Relaxed structures: I41/amd Sn(110) on P63/mmc PtSn(10-10)

7 cells of Sn(110) on 4 of PtSn(10-10), with [1-10] along [1-210]; the film is strained by +0.0% and −1.9% in the plane and +0.8% along its normal. The learned potential PET-MAD placed the film on the substrate, for up to three pairs of terminations. DFT then relaxed up to 6 Å on each side of the interface, with the rest of the substrate held and the rest of the film rigid, and the same atoms of each slab alone.

The interface (Pt32Sn74), relaxed in r2SCAN+rVV10:
106
Lattice="-8.2561 0 0 -4.1281 -10.9326 0 0 0 38.4" pbc="T T F"
Sn -8.258 -9.563 6.756
Sn -4.129 -9.563 6.756
Sn -8.258 -4.096 6.756
Sn -4.129 -4.096 6.756
Pt -10.324 -8.176 7.812
Pt -6.196 -8.176 7.812
Pt -10.324 -5.481 7.815
Pt -6.196 -5.481 7.815
Pt -6.196 -2.71 7.812
Pt -2.068 -2.71 7.812
Pt -6.196 -0.015 7.815
Pt -2.068 -0.015 7.815
Sn -8.257 -6.832 8.949
Sn -4.129 -6.832 8.949
Sn -8.257 -1.365 8.949
Sn -4.129 -1.365 8.949
Sn -10.318 -9.563 10.147
Sn -6.19 -9.563 10.147
Sn -6.19 -4.097 10.147
Sn -2.062 -4.097 10.147
Pt -8.257 -8.198 11.328
Pt -4.129 -8.198 11.328
Pt -8.258 -5.467 11.326
Pt -4.13 -5.467 11.326
Pt -8.257 -2.732 11.328
Pt -4.129 -2.732 11.328
Pt -4.13 -0.001 11.326
Pt -0.002 -0.001 11.326
Sn -10.32 -6.833 12.502
Sn -6.192 -6.833 12.502
Sn -6.192 -1.367 12.502
Sn -2.064 -1.367 12.502
Sn -8.256 -9.566 13.694
Sn -4.128 -9.566 13.694
Sn -8.256 -4.1 13.694
Sn -4.128 -4.1 13.694
Pt -10.323 -8.196 14.872
Pt -6.19 -8.197 14.873
Pt -6.182 -5.463 14.886
Pt -2.077 -5.465 14.884
Pt -6.177 -2.73 14.883
Pt -2.078 -2.733 14.881
Pt -6.189 0 14.878
Pt -2.067 0 14.877
Sn -8.255 -6.822 16.027
Sn -8.258 -1.386 16.03
Sn -4.13 -6.832 16.1
Sn -4.125 -1.363 16.109
Sn -10.318 -9.559 17.241
Sn -6.197 -9.559 17.248
Sn -6.153 -4.075 17.264
Sn -2.108 -4.097 17.263
Pt -8.269 -8.178 18.347
Pt -8.248 -0.009 18.324
Pt -8.26 -10.876 18.444
Pt -4.127 -8.241 18.44
Pt -8.238 -5.433 18.355
Pt -8.283 -2.754 18.389
Pt -4.14 -5.447 18.466
Pt -4.116 -2.737 18.494
Sn -6.209 -6.861 19.511
Sn -10.307 -6.817 19.498
Sn -6.211 -1.356 19.499
Sn -2.04 -1.303 19.544
Sn -8.26 -4.146 20.903
Sn -8.28 -10.247 21.135
Sn -4.119 -8.997 21.091
Sn -4.118 -5.646 21.408
Sn -4.117 -2.719 21.362
Sn -8.264 -7.29 21.643
Sn -8.17 -0.993 21.686
Sn -6.218 -9.47 23.298
Sn -1.967 -4.688 23.323
Sn -6.369 -3.29 23.297
Sn -10.569 -7.912 23.446
Sn -10.19 -10.926 23.556
Sn -6.186 -6.323 23.632
Sn -2.203 -1.64 23.567
Sn -4.186 -4.077 25.412
Sn -4.212 -10.303 25.485
Sn -8.311 -8.771 25.458
Sn -8.299 -2.518 25.541
Sn -4.182 -7.195 25.622
Sn -8.362 -5.618 25.56
Sn -4.202 -0.971 25.628
Sn -10.403 -9.485 27.59
Sn -6.275 -7.923 27.59
Sn -10.403 -6.361 27.59
Sn -6.275 -4.799 27.59
Sn -2.147 -3.238 27.59
Sn -6.275 -1.676 27.59
Sn -2.147 -0.114 27.59
Sn -8.338 -10.275 29.729
Sn -4.21 -8.713 29.729
Sn -8.338 -7.151 29.729
Sn -4.21 -5.59 29.729
Sn -8.338 -4.028 29.729
Sn -4.21 -2.466 29.729
Sn -8.338 -0.904 29.729
Sn -6.274 -9.489 31.724
Sn -10.402 -7.927 31.724
Sn -6.274 -6.365 31.724
Sn -2.146 -4.803 31.724
Sn -6.274 -3.242 31.724
Sn -2.146 -1.68 31.724
Sn -6.274 -0.118 31.724

The strained slab of I41/amd Sn(110) alone (Sn42), relaxed in r2SCAN+rVV10:
42
Lattice="-8.2561 0 0 -4.1281 -10.9326 0 0 0 24" pbc="T T F"
Sn -8.05 -10.889 6.791
Sn -3.922 -9.328 6.791
Sn -8.051 -7.766 6.791
Sn -3.921 -6.204 6.791
Sn -8.05 -4.642 6.79
Sn -3.922 -3.08 6.792
Sn -8.05 -1.518 6.791
Sn -6.174 -9.377 8.733
Sn -10.302 -7.816 8.734
Sn -6.174 -6.254 8.733
Sn -2.046 -4.692 8.733
Sn -6.175 -3.131 8.733
Sn -2.046 -1.569 8.733
Sn -6.174 -0.007 8.733
Sn -4.121 -10.693 10.994
Sn -8.249 -9.131 10.994
Sn -4.121 -7.569 10.994
Sn -8.249 -6.008 10.994
Sn -4.121 -4.446 10.994
Sn -8.249 -2.884 10.994
Sn -4.121 -1.322 10.994
Sn -10.452 -9.441 13.025
Sn -6.324 -7.879 13.025
Sn -10.452 -6.317 13.025
Sn -6.324 -4.755 13.025
Sn -2.196 -3.194 13.025
Sn -6.324 -1.632 13.025
Sn -2.196 -0.07 13.025
Sn -8.387 -10.231 15.164
Sn -4.259 -8.669 15.164
Sn -8.387 -7.108 15.164
Sn -4.259 -5.546 15.164
Sn -8.387 -3.984 15.164
Sn -4.259 -2.422 15.164
Sn -8.387 -0.86 15.164
Sn -6.323 -9.445 17.158
Sn -10.451 -7.883 17.158
Sn -6.323 -6.321 17.158
Sn -2.195 -4.76 17.158
Sn -6.323 -3.198 17.158
Sn -2.195 -1.636 17.158
Sn -6.323 -0.074 17.158
